Relaxed crystal structures

Sn3TeS2 (P-3m1), relaxed in rev-vdW-DF2:
{"group": "P-3m1", "cell": {"a": 4.245, "c": 10.362}, "sites": [["Sn", "1a", 0, 0, 0], ["Sn", "2d", "1/3", "2/3", 0.3095], ["Te", "1b", 0, 0, 0.5], ["S", "2d", "1/3", "2/3", 0.8446]]}

Si3TeS2 (P3m1), relaxed in rev-vdW-DF2:
{"group": "P3m1", "cell": {"a": 3.818, "c": 9.744}, "sites": [["Si", "1a", 0, 0, 0], ["Si", "1b", "1/3", "2/3", 0.3156], ["Si", "1c", "2/3", "1/3", 0.6945], ["Te", "1a", 0, 0, 0.4781], ["S", "1b", "1/3", "2/3", 0.8134], ["S", "1c", "2/3", "1/3", 0.1203]]}

Ge3TeS2 (P3m1), relaxed in rev-vdW-DF2:
{"group": "P3m1", "cell": {"a": 3.948, "c": 10.107}, "sites": [["Ge", "1a", 0, 0, 0], ["Ge", "1b", "1/3", "2/3", 0.3126], ["Ge", "1c", "2/3", "1/3", 0.69], ["Te", "1a", 0, 0, 0.474], ["S", "1b", "1/3", "2/3", 0.8115], ["S", "1c", "2/3", "1/3", 0.1232]]}

Sn3TeSe2 (P-3m1), relaxed in rev-vdW-DF2:
{"group": "P-3m1", "cell": {"a": 4.341, "c": 10.627}, "sites": [["Sn", "1a", 0, 0, 0], ["Sn", "2d", "1/3", "2/3", 0.3186], ["Te", "1b", 0, 0, 0.5], ["Se", "2d", "1/3", "2/3", 0.8402]]}

Ge3TeSe2 (P-3m1), relaxed in rev-vdW-DF2:
{"group": "P-3m1", "cell": {"a": 4.072, "c": 9.949}, "sites": [["Ge", "1a", 0, 0, 0], ["Ge", "2d", "1/3", "2/3", 0.3191], ["Te", "1b", 0, 0, 0.5], ["Se", "2d", "1/3", "2/3", 0.8402]]}

Ge3SeS2 (P3m1), relaxed in rev-vdW-DF2:
{"group": "P3m1", "cell": {"a": 3.855, "c": 9.965}, "sites": [["Ge", "1a", 0, 0, 0], ["Ge", "1b", "1/3", "2/3", 0.3254], ["Ge", "1c", "2/3", "1/3", 0.6761], ["Se", "1a", 0, 0, 0.4702], ["S", "1b", "1/3", "2/3", 0.8049], ["S", "1c", "2/3", "1/3", 0.1292]]}
